Relaxed crystal structures

Rh2Si (Fm-3m), relaxed in PBE:
{"group": "Fm-3m", "cell": {"a": 5.613}, "sites": [["Si", "4a", 0, 0, 0], ["Rh", "8c", 0.25, 0.25, 0.25]]}

LaO2 (Fm-3m), relaxed in PBE:
{"group": "Fm-3m", "cell": {"a": 5.77}, "sites": [["La", "4a", 0, 0, 0], ["O", "8c", 0.25, 0.25, 0.25]]}

OsSi2 (Fm-3m), relaxed in PBE:
{"group": "Fm-3m", "cell": {"a": 5.721}, "sites": [["Os", "4a", 0, 0, 0], ["Si", "8c", 0.25, 0.25, 0.25]]}

IrSi2 (Fm-3m), relaxed in PBE:
{"group": "Fm-3m", "cell": {"a": 5.721}, "sites": [["Ir", "4a", 0, 0, 0], ["Si", "8c", 0.25, 0.25, 0.25]]}
